Relaxed structures: C2/c Ta2O5(100) on Pm-3m LaAlO3(110)

3 cells of Ta2O5(100) on 4 of LaAlO3(110), with [001] along [1-10]; the film is strained by +4.0% and −3.1% in the plane and +0.1% along its normal. The learned potential PET-MAD placed the film on the substrate, for up to three pairs of terminations. DFT then relaxed up to 6 Å on each side of the interface, with the rest of the substrate held and the rest of the film rigid, and the same atoms of each slab alone.

The strained slab of C2/c Ta2O5(100) alone (90 O and 36 Ta atoms), relaxed in r2SCAN+rVV10:
126
Lattice="0 5.3384 0 -15.0994 0 0 0 0 30.72" pbc="T T F"
O -14.733 2.977 6.516
O -9.578 0.322 6.551
O -4.818 0.291 6.672
O -14.725 0.309 6.812
O -9.737 2.993 6.769
O -4.467 2.957 6.758
O -7.09 2.844 7.003
O -2.255 0.037 7.092
O -12.096 0.533 7.169
Ta -8.503 1.61 7.404
Ta -13.566 1.703 7.402
Ta -5.811 4.245 7.443
Ta -0.775 4.226 7.415
Ta -10.827 4.39 7.409
Ta -3.476 1.533 7.459
O -12.303 3.206 7.468
O -7.233 0.169 7.721
O -1.984 2.697 7.655
O -14.075 1.69 9.224
O -9.05 1.745 9.22
O -0.24 4.348 9.231
O -10.291 4.442 9.217
O -4.038 1.528 9.264
O -5.25 4.212 9.256
O -11.885 0.877 10.628
O -6.841 0.87 10.61
O -1.806 0.876 10.627
O -12.491 3.543 10.614
O -7.469 3.547 10.633
O -2.446 3.539 10.611
Ta -13.452 2.016 10.987
Ta -8.417 2.013 10.984
Ta -3.39 2.009 10.992
Ta -10.926 4.686 10.992
Ta -5.889 4.679 10.988
Ta -0.862 4.682 10.99
O -14.331 0.248 11.762
O -4.265 0.238 11.775
O -9.298 0.253 11.761
O -15.081 2.917 11.761
O -10.049 2.921 11.759
O -5.014 2.906 11.772
O -12.553 1.9 12.913
O -7.52 1.9 12.913
O -2.487 1.9 12.913
O -11.823 4.569 12.912
O -6.79 4.569 12.912
O -1.757 4.569 12.912
Ta -13.448 0.151 13.695
Ta -8.415 0.151 13.695
Ta -3.382 0.151 13.695
Ta -10.93 2.819 13.693
Ta -5.897 2.819 13.693
Ta -0.864 2.819 13.693
O -15.019 1.282 14.076
O -9.986 1.282 14.076
O -4.953 1.282 14.076
O -14.389 3.949 14.07
O -9.356 3.949 14.07
O -4.322 3.949 14.07
O -12.783 0.505 15.446
O -7.75 0.505 15.446
O -2.716 0.505 15.446
O -11.596 3.18 15.443
O -6.562 3.18 15.443
O -1.529 3.18 15.443
O -14.384 2.409 16.815
O -9.351 2.409 16.815
O -4.318 2.409 16.815
O -15.025 5.078 16.816
O -9.992 5.078 16.816
O -4.959 5.078 16.816
Ta -13.45 0.864 17.196
Ta -8.417 0.864 17.196
Ta -3.384 0.864 17.196
Ta -10.927 3.534 17.19
Ta -5.894 3.534 17.19
Ta -0.861 3.534 17.19
O -11.824 1.789 17.975
O -6.791 1.789 17.975
O -1.758 1.789 17.975
O -12.555 4.454 17.976
O -7.522 4.454 17.976
O -2.489 4.454 17.976
O -14.34 0.766 19.117
O -9.307 0.766 19.117
O -4.274 0.766 19.117
O -15.07 3.436 19.118
O -10.037 3.436 19.118
O -5.004 3.436 19.118
Ta -10.928 1.662 19.896
Ta -5.895 1.662 19.896
Ta -0.862 1.662 19.896
Ta -13.448 4.33 19.895
Ta -8.415 4.33 19.895
Ta -3.382 4.33 19.895
O -11.876 0.137 20.277
O -6.843 0.137 20.277
O -1.809 0.137 20.277
O -12.5 2.806 20.282
O -7.466 2.806 20.282
O -2.433 2.806 20.282
O -10.292 2.033 21.645
O -5.259 2.033 21.645
O -0.226 2.033 21.645
O -14.088 4.708 21.642
O -9.055 4.708 21.642
O -4.022 4.708 21.642
Ta -10.825 2.115 23.46
Ta -5.792 2.115 23.46
Ta -0.759 2.115 23.46
Ta -13.56 4.786 23.458
Ta -8.527 4.786 23.458
Ta -3.493 4.786 23.458
O -12.36 0.954 23.565
O -7.327 0.954 23.565
O -2.294 0.954 23.565
O -12.03 3.62 23.56
O -6.997 3.62 23.56
O -1.964 3.62 23.56
O -14.88 0.63 24.211
O -9.847 0.63 24.211
O -4.813 0.63 24.211
O -14.543 3.302 24.208
O -9.509 3.302 24.208
O -4.476 3.302 24.208
